Relaxed point defects in BiYO4 (P2/c)

Each is one defect in a periodic cell, named by the atoms that it adds and removes. Nearby atoms may have rearranged, and its site needn't be the most stable one. Unless it was free, the lattice is the bulk crystal's, which may come from another functional.

One O vacancy (Bi12O47Y12, charge +2), loosely relaxed in r2SCAN:
71
Lattice="5.5559 -5.5089 -5.5676 5.5559 5.5089 -5.5676 4.638 0 10.8159" pbc="T T T"
O 9.662 0.175 -8.53
Y 8.288 1.45 -7.018
O 6.956 -2.43 -5.988
O 6.947 3.057 -5.947
O 9.999 -0.096 -5.71
O 6.933 0.254 -5.485
O 9.271 2.464 -5.242
Y 8.159 -1.459 -4.303
Bi 5.498 1.138 -4.21
Y 8.045 4.096 -4.219
Bi 5.459 -4.263 -4.141
Bi 10.53 1.378 -4.093
O 6.848 -3.02 -3.296
O 6.576 2.563 -3.102
O 11.843 -0.23 -3.002
O 9.224 0.258 -2.98
O 4.099 0.238 -2.899
O 6.688 -0.239 -2.781
O 9.351 -2.445 -2.612
O 9.432 2.968 -2.63
O 6.713 5.367 -2.574
O 4.11 -2.512 -2.478
O 3.837 3.078 -2.4
Y 8.03 -3.936 -1.598
Bi 10.574 -1.166 -1.58
Bi 5.336 4.148 -1.612
Bi 5.314 -1.172 -1.486
Y 7.919 1.474 -1.47
Y 2.648 1.409 -1.398
O 11.905 -2.431 -0.695
O 6.535 -2.527 -0.5
O 6.755 3.244 -0.484
O 14.419 -0.26 -0.429
O 9.181 -0.258 -0.311
O 3.94 -0.279 -0.157
O 11.763 0.251 -0.182
O 6.526 0.252 -0.066
O 9.161 -3.035 0.149
O 1.26 0.25 0.176
O 3.982 2.461 0.221
O 9.188 2.457 0.171
Y 13.016 -1.474 1.047
Y 7.809 -1.458 1.178
Bi 10.429 1.166 1.175
Bi 5.168 1.145 1.274
Y 7.866 3.954 1.322
O 6.628 -3.168 2.114
O 11.702 -3.091 2.092
O 11.766 2.414 2.086
O 6.522 2.365 2.196
O 9.015 -5.31 2.445
O 9.037 0.217 2.425
O 11.632 -0.254 2.576
O 3.774 0.241 2.562
O 6.341 -0.305 2.679
O 9.006 -2.488 2.882
O 9.047 2.972 2.939
Y 7.672 -4.064 3.947
Bi 10.275 -1.213 3.858
Y 7.646 1.418 3.945
Bi 10.26 4.293 3.938
Bi 4.98 -1.155 4.051
O 6.337 -2.428 4.9
O 8.943 -0.26 5.178
O 3.513 -0.228 5.283
O 6.155 0.234 5.433
O 8.842 -3.045 5.628
O 8.852 2.429 5.663
Y 7.479 -1.471 6.667
Bi 4.811 1.182 6.759
O 6.049 -0.276 8.2

One O vacancy (Bi12O47Y12, charge +1, atomic moments summing to 0.9 μB), loosely relaxed in r2SCAN:
71
Lattice="5.5559 -5.5089 -5.5676 5.5559 5.5089 -5.5676 4.638 0 10.8159" pbc="T T T"
O 9.627 0.177 -8.549
Y 8.281 1.449 -7.005
O 7 -2.408 -5.995
O 6.9 3.054 -5.944
O 9.83 -0.2 -5.777
O 6.906 0.26 -5.478
O 9.223 2.499 -5.272
Y 8.195 -1.433 -4.301
Bi 5.479 1.151 -4.201
Bi 10.614 1.39 -4.199
Y 8.04 4.087 -4.234
Bi 5.455 -4.261 -4.115
O 6.873 -3.022 -3.308
O 6.599 2.546 -3.111
O 9.302 0.259 -2.952
O 11.949 -0.278 -2.945
O 4.096 0.221 -2.898
O 6.691 -0.237 -2.779
O 9.37 -2.459 -2.614
O 9.402 2.991 -2.632
O 6.672 5.374 -2.562
O 4.138 -2.531 -2.492
O 3.881 3.008 -2.477
Y 8.036 -3.939 -1.607
Bi 10.583 -1.129 -1.609
Bi 5.297 4.126 -1.6
Bi 5.317 -1.177 -1.478
Y 7.951 1.462 -1.487
Y 2.646 1.409 -1.404
O 11.865 -2.438 -0.681
O 6.535 -2.534 -0.485
O 6.76 3.245 -0.498
O 14.406 -0.268 -0.428
O 9.197 -0.269 -0.281
O 3.937 -0.266 -0.168
O 11.771 0.268 -0.171
O 6.53 0.246 -0.062
O 9.125 -3.049 0.164
O 1.247 0.259 0.175
O 4.001 2.467 0.195
O 9.193 2.452 0.168
Y 13.003 -1.477 1.037
Y 7.811 -1.458 1.217
Bi 10.425 1.157 1.181
Bi 5.164 1.149 1.273
Y 7.865 3.962 1.315
O 11.717 -3.108 2.085
O 11.767 2.406 2.095
O 6.622 -3.042 2.249
O 6.531 2.363 2.18
O 9.031 -5.297 2.439
O 9.031 0.229 2.447
O 3.76 0.241 2.544
O 11.624 -0.266 2.578
O 6.331 -0.273 2.699
O 9.052 -2.484 2.891
O 9.044 2.974 2.927
Y 7.665 -4.053 3.946
Bi 10.281 -1.203 3.888
Y 7.63 1.428 3.946
Bi 10.245 4.304 3.933
Bi 4.981 -1.178 4.045
O 6.333 -2.42 4.944
O 8.923 -0.261 5.186
O 3.518 -0.226 5.273
O 6.155 0.231 5.436
O 8.865 -3.036 5.621
O 8.83 2.422 5.649
Y 7.479 -1.475 6.678
Bi 4.813 1.19 6.747
O 6.059 -0.285 8.207

One Y vacancy (Bi12O48Y11, charge -3), loosely relaxed in r2SCAN:
71
Lattice="5.5559 -5.5089 -5.5676 5.5559 5.5089 -5.5676 4.638 0 10.8159" pbc="T T T"
O 9.685 0.281 -8.591
Bi 10.893 -1.219 -7.037
Y 8.292 1.434 -7.012
O 6.605 -2.772 -5.964
O 6.994 3.081 -6
O 9.616 -0.128 -5.836
O 6.734 0.327 -5.69
O 12.201 0.295 -5.533
O 9.444 2.429 -5.237
Bi 5.5 -4.187 -4.272
Bi 10.716 1.107 -4.314
Y 8.104 4.042 -4.258
Bi 5.492 1.108 -4.198
O 6.765 2.43 -3.278
O 6.499 -3.021 -2.969
O 4.011 0.29 -2.98
O 11.999 -0.311 -2.89
O 9.477 0.332 -2.819
O 6.593 -0.127 -2.675
O 6.732 5.229 -2.709
O 9.605 -2.771 -2.55
O 3.996 3.117 -2.472
O 9.21 3.085 -2.512
O 3.889 -2.367 -2.387
Y 7.931 -4.029 -1.56
Bi 10.551 -1.199 -1.641
Bi 5.314 -1.22 -1.48
Y 7.915 1.434 -1.502
Y 2.721 1.478 -1.388
O 11.883 -2.417 -0.623
O 6.761 3.144 -0.558
O 6.656 -2.392 -0.472
O 14.463 -0.217 -0.476
O 3.918 -0.284 -0.241
O 9.196 -0.326 -0.248
O 11.782 0.257 -0.184
O 4.151 2.485 0.024
O 6.523 0.281 0.08
O 9.072 -3.056 0.216
O 1.325 0.219 0.166
O 9.172 2.417 0.182
Y 13.095 -1.432 1.053
Bi 10.422 1.124 1.152
Y 7.858 4.073 1.187
Y 7.751 -1.432 1.251
Bi 5.153 1.324 1.328
O 11.776 -3.056 2.084
O 11.675 2.416 2.118
O 6.385 -3.049 2.241
O 6.672 2.404 2.159
O 9.054 -5.222 2.399
O 11.645 -0.326 2.548
O 3.773 0.218 2.457
O 9.064 0.257 2.489
O 6.379 -0.215 2.778
O 8.962 -2.417 2.926
O 9.001 3.083 2.923
Y 7.626 -4.034 3.902
Bi 10.295 -1.202 3.943
Bi 10.295 4.307 3.906
Bi 4.996 -1.204 3.965
Y 7.662 1.476 3.967
O 6.29 -2.426 4.947
O 8.845 -0.31 5.188
O 3.674 -0.229 5.24
O 6.238 0.287 5.474
O 8.904 2.459 5.628
O 8.621 -3.104 5.709
Y 7.433 -1.436 6.684
Bi 4.868 1.243 6.72
O 6.06 -0.229 8.197

One Y vacancy (Bi12O48Y11, charge -2, atomic moments summing to 0.8 μB), loosely relaxed in r2SCAN:
71
Lattice="5.5559 -5.5089 -5.5676 5.5559 5.5089 -5.5676 4.638 0 10.8159" pbc="T T T"
O 9.686 0.267 -8.582
Bi 10.892 -1.172 -7.047
Y 8.285 1.44 -7.001
O 6.998 3.089 -6.004
O 6.628 -2.748 -5.949
O 9.603 -0.124 -5.827
O 6.73 0.331 -5.69
O 12.192 0.287 -5.546
O 9.448 2.443 -5.237
Bi 5.482 -4.224 -4.291
Bi 10.712 1.111 -4.318
Y 8.104 4.04 -4.258
Bi 5.497 1.112 -4.194
O 6.762 2.443 -3.279
O 6.535 -3.002 -3.041
O 4.019 0.284 -2.968
O 12 -0.311 -2.891
O 9.481 0.336 -2.818
O 6.605 -0.123 -2.684
O 6.73 5.258 -2.722
O 9.582 -2.747 -2.566
O 9.207 3.091 -2.509
O 3.952 -2.393 -2.396
O 3.999 3.108 -2.427
Y 7.942 -4.035 -1.555
Bi 10.555 -1.18 -1.631
Bi 5.316 -1.178 -1.471
Y 7.92 1.441 -1.513
Y 2.711 1.471 -1.392
O 11.862 -2.431 -0.619
O 6.654 -2.401 -0.515
O 14.468 -0.225 -0.473
O 6.695 3.118 -0.549
O 9.19 -0.319 -0.252
O 3.923 -0.255 -0.227
O 11.785 0.25 -0.176
O 6.524 0.268 0.071
O 4.117 2.503 0.097
O 9.086 -3.055 0.199
O 1.329 0.223 0.152
O 9.168 2.423 0.179
Y 13.087 -1.442 1.062
Y 7.76 -1.442 1.242
Bi 10.422 1.131 1.152
Y 7.849 4.066 1.186
Bi 5.173 1.283 1.348
O 11.761 -3.055 2.102
O 11.678 2.422 2.121
O 6.394 -3.051 2.225
O 6.661 2.4 2.167
O 9.054 -5.233 2.394
O 3.769 0.222 2.47
O 9.061 0.25 2.481
O 11.652 -0.319 2.552
O 6.376 -0.224 2.775
O 8.984 -2.432 2.922
O 8.991 3.073 2.924
Y 7.624 -4.041 3.896
Bi 10.291 -1.181 3.933
Bi 10.291 4.298 3.891
Bi 4.999 -1.211 3.978
Y 7.665 1.468 3.974
O 6.299 -2.436 4.946
O 8.844 -0.31 5.189
O 3.666 -0.233 5.237
O 6.238 0.276 5.478
O 8.895 2.457 5.645
O 8.632 -3.108 5.701
Y 7.441 -1.443 6.685
Bi 4.867 1.235 6.72
O 6.066 -0.232 8.198

One Bi vacancy (Bi11O48Y12, charge -5), loosely relaxed in r2SCAN:
71
Lattice="5.5559 -5.5089 -5.5676 5.5559 5.5089 -5.5676 4.638 0 10.8159" pbc="T T T"
O 9.529 0.044 -8.262
Bi 10.886 -1.125 -7.148
Y 8.209 1.323 -6.96
O 7.224 -2.385 -6.09
O 6.745 2.861 -5.934
O 9.632 -0.333 -5.594
O 12.172 0.317 -5.568
O 6.833 0.154 -5.329
O 9.325 2.346 -5.226
Bi 10.761 1.201 -4.312
Y 8.083 4.113 -4.337
Y 8.101 -1.477 -4.188
Bi 5.479 1.322 -4.199
O 6.853 2.522 -3.265
O 4.124 0.151 -3.075
O 6.635 -2.678 -2.98
O 11.968 -0.26 -2.872
O 9.4 0.314 -2.945
O 6.703 -0.03 -2.638
O 9.303 3.108 -2.573
O 6.91 5.191 -2.631
O 9.328 -2.414 -2.532
O 4.225 2.855 -2.478
O 3.736 -2.387 -2.317
Bi 5.423 -1.413 -1.728
Y 7.861 -4.002 -1.62
Bi 10.599 -1.135 -1.572
Y 7.96 1.532 -1.505
Y 2.749 1.323 -1.446
O 11.852 -2.403 -0.587
O 14.238 -0.322 -0.533
O 6.527 3.081 -0.471
O 6.486 -2.482 -0.321
O 4.219 -0.305 -0.278
O 9.196 -0.278 -0.3
O 1.429 0.048 -0.146
O 11.751 0.294 -0.088
O 9.11 -3.086 0.109
O 6.779 0.346 0.085
O 9.152 2.484 0.182
O 3.774 2.312 0.37
Y 7.802 -1.454 1.205
Y 13.07 -1.398 1.176
Bi 5.252 1.164 1.176
Bi 10.344 1.163 1.236
Y 7.799 4.069 1.205
O 11.826 2.309 2.036
O 11.834 -3.164 2.064
O 6.449 2.483 2.225
O 6.491 -3.087 2.298
O 8.818 0.345 2.324
O 8.986 -5.195 2.414
O 3.845 0.296 2.499
O 9.114 -2.484 2.731
O 6.398 -0.278 2.703
O 11.377 -0.304 2.689
O 9.075 3.078 2.878
Y 7.638 1.531 3.912
Y 7.738 -4.002 4.027
Bi 4.999 -1.133 3.98
Bi 10.269 4.384 3.988
Bi 10.174 -1.412 4.136
O 6.272 -2.413 4.939
O 8.889 -0.036 5.047
O 3.627 -0.26 5.279
O 8.963 -2.681 5.388
O 6.197 0.314 5.353
O 8.755 2.524 5.667
Y 7.499 -1.477 6.599
Bi 4.838 1.202 6.723
O 5.966 -0.335 7.999

One Bi vacancy (Bi11O48Y12, charge -4, atomic moments summing to 0.8 μB), loosely relaxed in r2SCAN:
71
Lattice="5.5559 -5.5089 -5.5676 5.5559 5.5089 -5.5676 4.638 0 10.8159" pbc="T T T"
O 9.536 0.044 -8.266
Bi 10.884 -1.13 -7.149
Y 8.225 1.335 -6.969
O 7.204 -2.385 -6.078
O 6.742 2.857 -5.921
O 9.621 -0.324 -5.603
O 12.164 0.312 -5.559
O 6.817 0.16 -5.348
O 9.351 2.367 -5.247
Bi 10.748 1.196 -4.31
Y 8.08 4.112 -4.333
Y 8.127 -1.456 -4.214
Bi 5.482 1.332 -4.194
O 6.867 2.497 -3.253
O 4.14 0.153 -3.06
O 6.593 -2.716 -3.033
O 9.397 0.301 -2.953
O 11.965 -0.252 -2.853
O 6.731 -0.088 -2.648
O 9.317 3.091 -2.577
O 6.909 5.184 -2.632
O 9.262 -2.407 -2.508
O 4.226 2.851 -2.488
O 3.75 -2.386 -2.334
Bi 5.39 -1.372 -1.701
Y 7.881 -4.047 -1.593
Bi 10.588 -1.152 -1.568
Y 7.964 1.522 -1.495
Y 2.736 1.333 -1.438
O 11.84 -2.418 -0.579
O 14.243 -0.323 -0.531
O 6.535 3.083 -0.471
O 6.534 -2.467 -0.392
O 4.196 -0.294 -0.264
O 9.199 -0.269 -0.296
O 1.423 0.047 -0.143
O 11.754 0.291 -0.089
O 9.11 -3.08 0.144
O 6.762 0.346 0.083
O 9.179 2.504 0.169
O 3.784 2.331 0.362
Y 7.799 -1.445 1.205
Y 13.079 -1.4 1.172
Bi 5.245 1.17 1.183
Bi 10.352 1.171 1.225
Y 7.798 4.072 1.207
O 11.813 2.332 2.043
O 11.806 -3.144 2.086
O 6.418 2.503 2.241
O 6.49 -3.08 2.267
O 8.842 0.343 2.332
O 8.992 -5.196 2.407
O 3.846 0.292 2.5
O 6.398 -0.268 2.704
O 11.409 -0.288 2.664
O 9.067 -2.465 2.806
O 9.064 3.081 2.882
Y 7.633 1.523 3.904
Y 7.711 -4.047 3.998
Bi 5.008 -1.147 3.975
Bi 10.271 4.377 3.99
Bi 10.219 -1.353 4.097
O 6.334 -2.405 4.917
O 8.862 -0.095 5.057
O 3.631 -0.253 5.264
O 8.991 -2.698 5.421
O 6.202 0.301 5.363
O 8.742 2.493 5.658
Y 7.466 -1.453 6.626
Bi 4.85 1.195 6.72
O 5.974 -0.325 8.009

One interstitial O atom (Bi12O49Y12, charge -2), loosely relaxed in r2SCAN:
73
Lattice="5.5559 -5.5089 -5.5676 5.5559 5.5089 -5.5676 4.638 0 10.8159" pbc="T T T"
O 9.622 0.291 -8.485
Bi 10.835 -1.182 -7.014
Y 8.273 1.452 -6.99
O 6.932 -2.447 -5.981
O 6.97 3.053 -5.981
O 9.445 -0.286 -5.758
O 12.006 0.328 -5.66
O 6.864 0.252 -5.503
O 9.544 2.457 -5.333
Y 8.108 -1.499 -4.266
Bi 5.454 -4.354 -4.201
Bi 5.492 1.126 -4.185
Bi 10.7 1.169 -4.203
Y 8.071 3.948 -4.233
O 6.799 -3.12 -3.288
O 6.785 2.385 -3.22
O 9.213 0.234 -3.059
O 11.895 -0.214 -2.943
O 4.085 0.274 -2.884
O 9.429 -2.777 -2.799
O 6.647 -0.295 -2.774
O 6.604 5.211 -2.817
O 9.396 2.901 -2.629
O 4.053 3.075 -2.509
O 4.078 -2.442 -2.446
Y 7.907 -4.043 -1.542
Bi 10.489 -1.279 -1.495
Y 2.676 1.478 -1.474
Y 7.936 1.482 -1.451
Bi 5.28 -1.148 -1.406
O 6.779 -2.295 -0.588
O 6.756 3.2 -0.584
O 14.458 -0.252 -0.404
O 3.791 -0.287 -0.175
O 9.099 0.009 -0.076
O 6.316 0.3 -0.062
O 11.8 0.307 -0.118
O 9.463 2.744 0.032
O 9.216 -2.908 0.091
O 1.277 0.261 0.058
O 3.941 2.491 0.101
Y 13.05 -1.448 1.051
Bi 10.425 1.226 1.156
Y 7.843 4.146 1.183
Y 7.752 -1.341 1.26
Bi 4.872 1.136 1.337
O 7.555 1.882 1.599
O 6.544 -3.051 2.147
O 11.71 -3.027 2.105
O 6.347 2.491 2.133
O 11.748 2.468 2.119
O 9.076 -5.192 2.414
O 11.706 -0.27 2.594
O 3.615 0.052 2.589
O 9.183 0.253 2.61
O 6.249 -0.195 2.72
O 9.003 -2.421 2.882
O 9.035 3.139 2.921
Y 7.645 -4.056 3.905
Bi 10.301 -1.165 3.871
Y 7.676 1.448 3.944
Bi 10.328 4.358 3.901
Bi 4.957 -1.281 4.086
O 6.519 -2.366 4.858
O 6.466 3.016 4.926
O 8.923 -0.282 5.227
O 3.609 -0.116 5.272
O 6.216 0.23 5.452
O 8.858 -3.066 5.629
O 8.906 2.421 5.635
Y 7.518 -1.454 6.672
Bi 4.86 1.253 6.676
O 6.099 -0.234 8.147

One interstitial O atom (Bi12O49Y12, charge -1, atomic moments summing to 0.9 μB), loosely relaxed in r2SCAN:
73
Lattice="5.5559 -5.5089 -5.5676 5.5559 5.5089 -5.5676 4.638 0 10.8159" pbc="T T T"
O 9.654 0.28 -8.487
Bi 10.862 -1.156 -7.039
Y 8.266 1.464 -6.996
O 6.929 -2.444 -5.975
O 6.916 3.04 -5.948
O 9.497 -0.279 -5.735
O 12.071 0.297 -5.636
O 6.877 0.263 -5.49
O 9.465 2.43 -5.301
Y 8.114 -1.46 -4.261
Bi 10.724 1.178 -4.283
Y 8.067 4.003 -4.253
Bi 5.49 -4.329 -4.202
Bi 5.488 1.168 -4.223
O 6.789 -3.059 -3.253
O 6.769 2.424 -3.231
O 9.335 0.275 -3.002
O 11.915 -0.277 -2.91
O 4.137 0.277 -2.883
O 6.715 -0.258 -2.785
O 6.649 5.251 -2.795
O 9.346 3.028 -2.653
O 9.342 -2.438 -2.565
O 4.039 3.085 -2.456
O 4.091 -2.446 -2.446
Y 7.941 -3.999 -1.524
Bi 5.35 -1.17 -1.49
Bi 10.542 -1.124 -1.515
Y 2.691 1.492 -1.457
Y 7.945 1.505 -1.499
O 11.905 -2.433 -0.683
O 6.674 3.142 -0.558
O 6.661 -2.397 -0.512
O 14.479 -0.251 -0.397
O 9.1 -0.193 -0.293
O 3.879 -0.32 -0.211
O 11.758 0.241 -0.201
O 6.426 0.252 -0.102
O 9.385 2.739 -0.042
O 9.187 -2.958 0.15
O 1.306 0.265 0.061
O 3.868 2.427 0.255
Y 13.047 -1.431 1.07
Y 7.794 -1.436 1.245
Bi 4.971 1.001 1.221
Bi 10.422 1.274 1.194
Y 7.845 4.104 1.158
O 7.48 1.895 1.659
O 11.737 -3.026 2.08
O 11.822 2.527 2.141
O 6.538 -3.107 2.184
O 6.222 2.458 2.163
O 9.064 -5.248 2.399
O 3.603 0.227 2.529
O 11.709 -0.264 2.621
O 9.086 0.132 2.581
O 6.223 -0.266 2.677
O 9.035 -2.509 2.895
O 9.052 3.101 2.918
Y 7.677 -4.072 3.921
Bi 10.288 -1.182 3.859
Y 7.658 1.424 3.922
Bi 10.329 4.356 3.885
Bi 4.958 -1.283 4.106
O 6.509 -2.375 4.87
O 8.935 -0.26 5.214
O 3.612 -0.13 5.245
O 6.216 0.242 5.44
O 8.854 -3.068 5.643
O 8.808 2.423 5.65
Y 7.533 -1.44 6.679
Bi 4.861 1.239 6.703
O 6.107 -0.198 8.155

One interstitial Y atom (Bi12O48Y13, charge +3), loosely relaxed in r2SCAN:
73
Lattice="5.5559 -5.5089 -5.5676 5.5559 5.5089 -5.5676 4.638 0 10.8159" pbc="T T T"
O 9.712 0.201 -8.575
Bi 10.895 -1.259 -7.343
Y 8.258 1.371 -7.019
O 9.462 -0.526 -5.953
O 6.814 -2.533 -5.917
O 6.896 3.008 -5.937
O 6.818 0.252 -5.459
O 9.273 2.449 -5.354
O 11.988 0.239 -5.348
Bi 5.494 -4.276 -4.267
Y 10.733 -1.489 -4.313
Y 7.82 -1.436 -4.268
Bi 10.736 1.601 -4.308
Y 8.065 4.056 -4.277
Bi 5.444 1.236 -4.214
O 9.478 0.237 -3.286
O 6.678 2.543 -3.164
O 6.689 -3.014 -3.147
O 4.145 0.203 -2.928
O 12.001 -0.517 -2.679
O 6.731 -0.211 -2.727
O 9.457 2.974 -2.689
O 6.777 5.334 -2.743
O 9.327 -2.319 -2.59
O 4.028 -2.49 -2.455
O 4.027 2.919 -2.529
Y 13.216 1.37 -1.61
Y 7.971 1.472 -1.561
Y 7.943 -4.035 -1.5
Bi 5.331 -1.227 -1.536
Y 2.707 1.433 -1.392
Bi 10.58 -1.266 -1.284
O 11.903 -2.587 -0.537
O 6.59 3.191 -0.474
O 6.469 -2.531 -0.373
O 14.492 -0.28 -0.437
O 9.143 -0.175 -0.322
O 3.979 -0.32 -0.183
O 6.579 0.197 -0.096
O 11.767 0.199 -0.052
O 9.249 -2.961 0.097
O 1.335 0.242 0.122
O 9.222 2.494 0.087
O 3.906 2.346 0.419
Y 13.059 -1.495 1.094
Y 7.857 -1.451 1.216
Bi 10.427 1.236 1.199
Y 8.094 4.074 1.205
Bi 5.181 0.9 1.253
O 6.456 2.349 2.085
O 11.762 2.438 2.128
O 11.735 -3.055 2.167
O 6.653 -3.062 2.288
O 9.101 -5.258 2.398
O 9.038 0.242 2.385
O 11.626 -0.278 2.622
O 3.788 0.197 2.606
O 6.386 -0.321 2.687
O 9.023 -2.501 2.877
O 9.095 2.981 2.858
Bi 10.243 -1.218 3.864
Y 7.658 1.431 3.895
Bi 10.315 4.287 3.884
Bi 5.032 -1.222 4.041
O 6.324 -2.495 4.965
O 8.879 -0.259 5.123
O 3.628 -0.209 5.233
O 6.217 0.205 5.433
O 8.782 -3.08 5.634
O 8.822 2.45 5.585
Y 7.501 -1.468 6.66
Bi 4.92 1.236 6.724
O 6.119 -0.254 8.195

One interstitial Y atom (Bi12O48Y13, charge +4, atomic moments summing to 0.8 μB), loosely relaxed in r2SCAN:
73
Lattice="5.5559 -5.5089 -5.5676 5.5559 5.5089 -5.5676 4.638 0 10.8159" pbc="T T T"
O 9.728 0.184 -8.574
Y 8.258 1.371 -7.041
O 9.493 -0.554 -5.985
O 6.81 -2.541 -5.913
O 6.9 3.006 -5.945
O 6.839 0.243 -5.467
O 9.245 2.444 -5.363
O 11.96 0.246 -5.306
Bi 5.492 -4.27 -4.262
Y 7.815 -1.455 -4.265
Y 10.734 -1.499 -4.315
Bi 10.739 1.676 -4.317
Y 8.064 4.067 -4.285
Bi 5.453 1.216 -4.231
O 9.508 0.248 -3.34
O 6.642 2.569 -3.155
O 6.68 -3.007 -3.134
O 4.151 0.206 -2.924
O 6.744 -0.196 -2.739
O 9.469 2.978 -2.703
O 6.797 5.346 -2.731
O 9.321 -2.307 -2.592
O 11.966 -0.545 -2.648
O 4.04 -2.488 -2.456
O 3.985 2.916 -2.514
Bi 5.376 4.192 -1.836
Y 13.215 1.372 -1.587
Y 7.975 1.48 -1.566
Y 7.942 -4.029 -1.496
Bi 5.336 -1.207 -1.541
Y 2.691 1.42 -1.39
Bi 10.546 -1.324 -1.224
O 6.594 3.2 -0.469
O 6.455 -2.527 -0.36
O 14.482 -0.277 -0.435
O 9.125 -0.163 -0.336
O 3.976 -0.317 -0.178
O 6.572 0.205 -0.107
O 11.75 0.182 -0.052
O 9.281 -2.94 0.092
O 1.323 0.237 0.127
O 9.231 2.499 0.075
O 3.895 2.349 0.426
Y 13.058 -1.492 1.095
Y 7.858 -1.44 1.223
Bi 10.428 1.24 1.197
Y 8.1 4.055 1.204
Bi 5.182 0.901 1.254
O 6.463 2.352 2.083
O 11.769 2.442 2.116
O 11.716 -3.051 2.164
O 6.68 -3.07 2.294
O 9.079 -5.268 2.408
O 9.045 0.237 2.379
O 11.632 -0.277 2.62
O 3.795 0.204 2.618
O 6.388 -0.32 2.681
O 9.02 -2.503 2.885
O 9.104 2.971 2.853
Bi 10.251 -1.221 3.858
Y 7.673 1.418 3.894
Bi 10.305 4.286 3.895
Bi 5.027 -1.206 4.046
O 6.317 -2.491 4.965
O 6.386 2.917 5.02
O 8.894 -0.256 5.126
O 3.617 -0.199 5.245
O 6.212 0.207 5.43
O 8.783 -3.07 5.642
O 8.842 2.458 5.589
Y 7.5 -1.457 6.661
Bi 4.91 1.212 6.74
O 6.104 -0.255 8.193

One interstitial Bi atom (Bi13O48Y12, charge +5), loosely relaxed in r2SCAN:
73
Lattice="5.5559 -5.5089 -5.5676 5.5559 5.5089 -5.5676 4.638 0 10.8159" pbc="T T T"
O 9.651 0.269 -8.562
Bi 10.861 -1.195 -7.071
Y 8.304 1.44 -7.013
O 6.912 -2.479 -5.947
O 7.015 2.915 -5.894
O 9.502 -0.226 -5.801
O 12.08 0.282 -5.572
O 6.817 0.22 -5.494
O 9.47 2.491 -5.335
Y 8.104 -1.434 -4.259
Bi 10.685 1.231 -4.325
Y 8.107 4.037 -4.258
Bi 5.485 -4.232 -4.164
Bi 5.52 1.231 -4.182
O 6.825 -3.043 -3.237
O 6.751 2.487 -3.19
O 9.386 0.216 -3.024
O 4.124 0.277 -2.944
O 11.977 -0.174 -2.839
O 6.698 -0.223 -2.72
O 6.689 5.262 -2.733
O 9.292 -2.479 -2.573
O 9.209 2.91 -2.628
O 4.157 -2.52 -2.5
O 4.069 3.038 -2.476
Y 7.932 -4.093 -1.577
Bi 10.566 -1.194 -1.648
Y 7.905 1.442 -1.507
Bi 5.345 -1.199 -1.447
Y 2.719 1.416 -1.374
O 6.595 -2.464 -0.479
O 11.683 -2.527 -0.457
O 14.358 -0.158 -0.468
O 6.494 2.99 -0.452
O 9.212 -0.272 -0.281
O 3.965 -0.246 -0.218
O 11.818 0.221 -0.217
O 6.562 0.272 0.046
O 8.925 -3.027 0.095
O 1.239 0.198 0.142
O 3.825 2.466 0.286
O 9.208 2.415 0.362
Y 13.111 -1.417 1.116
Bi 10.427 0.881 1.148
Bi 10.424 -3.763 1.154
Y 7.739 -1.415 1.181
Bi 5.169 1.279 1.211
Y 7.47 4.094 1.187
Bi 10.42 4.08 1.15
O 11.635 2.417 1.941
O 11.934 -3.035 2.195
O 6.317 -2.911 2.344
O 6.391 2.514 2.333
O 3.865 0.198 2.477
O 9.037 0.225 2.518
O 11.638 -0.277 2.576
O 9.169 -2.525 2.753
O 6.494 -0.157 2.765
O 9.067 3.266 2.817
Bi 5.051 -1.328 3.582
Y 7.673 -4.032 3.9
Bi 10.279 -1.188 3.945
Y 7.623 1.482 3.958
Bi 10.246 4.176 4.286
O 6.218 -2.251 5.052
O 3.678 -0.615 5.09
O 8.862 -0.176 5.136
O 8.896 -2.998 5.532
O 8.982 2.597 5.517
O 6.087 0.242 5.815
Y 7.814 -1.419 6.677
O 3.635 0.247 7.613
O 6.046 -0.607 8.339

One interstitial Bi atom (Bi13O48Y12, charge +3), loosely relaxed in r2SCAN:
73
Lattice="5.5559 -5.5089 -5.5676 5.5559 5.5089 -5.5676 4.638 0 10.8159" pbc="T T T"
O 9.632 0.261 -8.517
Bi 10.852 -1.195 -7.04
Y 8.255 1.438 -7.009
O 6.948 -2.466 -5.962
O 6.952 2.956 -5.893
O 9.476 -0.235 -5.794
O 12.051 0.275 -5.565
O 6.81 0.229 -5.485
O 9.426 2.481 -5.34
Y 8.103 -1.443 -4.259
Bi 10.683 1.267 -4.317
Y 8.109 4.045 -4.257
Bi 5.522 1.265 -4.184
Bi 5.454 -4.243 -4.138
O 6.798 -3.037 -3.228
O 6.803 2.474 -3.189
O 9.39 0.225 -3.034
O 4.147 0.271 -2.952
O 11.972 -0.172 -2.84
O 6.72 -0.231 -2.728
O 6.664 5.257 -2.731
O 9.253 -2.465 -2.559
O 9.284 2.947 -2.632
O 4.133 -2.509 -2.506
O 4.096 3.02 -2.476
Bi 10.588 -1.225 -1.663
Y 7.938 -4.109 -1.567
Bi 5.356 -1.201 -1.477
Y 7.956 1.441 -1.509
Y 2.714 1.401 -1.383
O 6.574 -2.48 -0.482
O 11.705 -2.508 -0.468
O 14.387 -0.133 -0.396
O 6.513 2.997 -0.444
O 9.231 -0.336 -0.294
O 3.99 -0.25 -0.222
O 11.833 0.205 -0.209
O 6.581 0.259 0
O 8.948 -3.06 0.115
O 1.258 0.236 0.185
O 9.121 2.276 0.336
O 3.85 2.471 0.278
Y 13.106 -1.44 1.12
Bi 10.422 -3.89 1.155
Y 7.749 -1.441 1.176
Bi 10.426 0.836 1.15
Bi 5.202 1.269 1.181
Bi 10.416 3.96 1.151
Y 7.511 4.117 1.201
O 11.717 2.282 1.971
O 9.144 -5.196 2.235
O 11.918 -3.069 2.17
O 6.37 -2.937 2.287
O 6.359 2.549 2.328
O 3.848 0.239 2.434
O 9.022 0.205 2.515
O 11.621 -0.341 2.588
O 6.466 -0.135 2.691
O 9.155 -2.512 2.763
O 8.967 3.232 2.943
Bi 5.025 -1.202 3.668
Y 7.669 -4.009 3.888
Bi 10.257 -1.214 3.961
Y 7.625 1.501 3.972
Bi 10.268 4.296 4.206
O 6.314 -2.289 4.927
O 3.546 -0.487 5.017
O 8.862 -0.175 5.139
O 8.927 -2.961 5.539
O 6.129 0.314 5.617
O 8.942 2.577 5.57
Y 7.77 -1.396 6.665
O 6.164 -0.47 8.408
